Relaxed surfaces of YNiC2 (Amm2)

Miller indices refer to the conventional cell with roughly a = 3.6 Å, b = 4.5 Å, c = 6.0 Å. A slab's termination, or an adsorbate's site, needn't be the most stable one. Unless it was free, the lattice is the bulk crystal's, which may come from another functional.

A (111) slab (6 C, 3 Ni and 3 Y atoms), relaxed in RPBE with the first 5 atoms held:
12
Lattice="3.7833 0 0 1.0542 5.1477 0 0 0 21.6398" pbc="T T F"
C 2.957 1.093 6.732
C 3.805 0.179 7.191
Y 1.11 2.579 7.316
Ni 2.918 4.875 7.639
C 2.975 3.476 8.974
C 3.806 2.751 9.795
Y 3.744 0.029 9.868
Ni 1.876 2.318 10.202
C 1.916 0.966 11.621
C 2.688 0.039 12.309
Y 3.77 2.563 12.397
Ni 1.817 4.802 12.539

A (111) slab (6 C, 3 Ni and 3 Y atoms), relaxed in RPBE with the first 7 atoms held:
12
Lattice="3.7833 0 0 1.0542 5.1477 0 0 0 21.6398" pbc="T T F"
Ni 1.827 4.79 6.597
C 2.699 0.026 6.837
Y 3.776 2.544 6.764
C 1.925 0.943 7.538
Ni 1.88 2.288 8.974
Y 0.001 0 9.261
C 3.801 2.7 9.387
C 2.986 3.445 10.201
Ni 2.927 4.862 11.512
Y 1.122 2.565 11.833
C 3.815 0.165 11.96
C 2.967 1.079 12.421

A (111) slab with CO added as an adsorbate (13 C, 6 Ni, 1 O and 6 Y atoms), relaxed in RPBE with the first 10 atoms held:
26
Lattice="-2.7291 5.1477 0 -4.8375 -5.1477 0 0 0 21.6398" pbc="T T F"
C -4.61 1.093 6.732
C -0.827 1.093 6.732
C -4.816 -4.969 7.191
C -3.762 0.179 7.191
Y -3.727 -2.568 7.316
Y -2.673 2.579 7.316
Ni -5.703 -0.273 7.639
Ni -1.92 -0.273 7.639
C -5.646 -1.672 8.974
C -1.862 -1.672 8.974
C -4.81 -2.398 9.792
Y -3.801 0.024 9.845
C -3.759 2.756 9.798
Y -0.034 0.028 9.889
Ni -2.968 -2.854 10.176
Ni -1.901 2.321 10.171
C -5.69 0.911 11.591
C -1.835 1.028 11.622
C -1.099 0.039 12.274
C -4.826 0.108 12.279
Y -4.824 -2.575 12.376
Y -3.8 2.594 12.37
Ni -3.014 -0.299 12.523
Ni -6.764 -0.343 12.814
C -6.707 -1.33 14.269
O -1.806 3.18 15.262
